Relaxed surfaces of CuAlS2 (Pmc21)

Miller indices refer to the conventional cell with roughly a = 3.7 Å, b = 6.4 Å, c = 6.1 Å. A slab's termination, or an adsorbate's site, needn't be the most stable one. Unless it was free, the lattice is the bulk crystal's, which may come from another functional.

A (010) slab (4 Al, 4 Cu and 8 S atoms), relaxed in r2SCAN+rVV10:
16
Lattice="3.673 0 0 0 6.149 0 0 0 24.9209" pbc="T T F"
S 0 3.794 6.969
Cu 0 5.885 7.653
Al 1.837 3.18 8.131
S 1.837 0.879 8.2
Al 1.837 0.044 10.308
S 1.837 3.926 10.271
Cu 0 3.051 11.331
S 0 0.78 11.423
S 0 3.854 13.497
Cu 0 6.126 13.59
Al 1.837 3.119 14.612
S 1.837 0.852 14.65
S 1.837 3.953 16.721
Al 1.837 0.106 16.79
Cu 0 2.81 17.268
S 0 0.72 17.952

A (010) slab (6 Al, 6 Cu and 12 S atoms), relaxed in r2SCAN+rVV10 with the first 8 atoms held:
24
Lattice="3.673 0 0 0 6.149 0 0 0 31.3596" pbc="T T F"
S 0 3.826 13.509
Cu 0 6.095 13.576
S 1.837 0.83 14.632
Al 1.837 3.096 14.627
Al 1.837 0.022 16.733
S 1.837 3.905 16.728
Cu 0 3.021 17.783
S 0 0.752 17.851
S 0 3.787 6.97
Cu 0 5.878 7.651
Al 1.837 3.172 8.132
S 1.837 0.871 8.198
Al 1.837 0.033 10.305
S 1.837 3.915 10.273
Cu 0 3.041 11.334
S 0 0.769 11.419
S 0 3.843 19.94
Cu 0 6.115 20.026
S 1.837 0.84 21.087
Al 1.837 3.107 21.054
Al 1.837 0.098 23.228
S 1.837 3.945 23.161
Cu 0 2.803 23.708
S 0 0.712 24.39
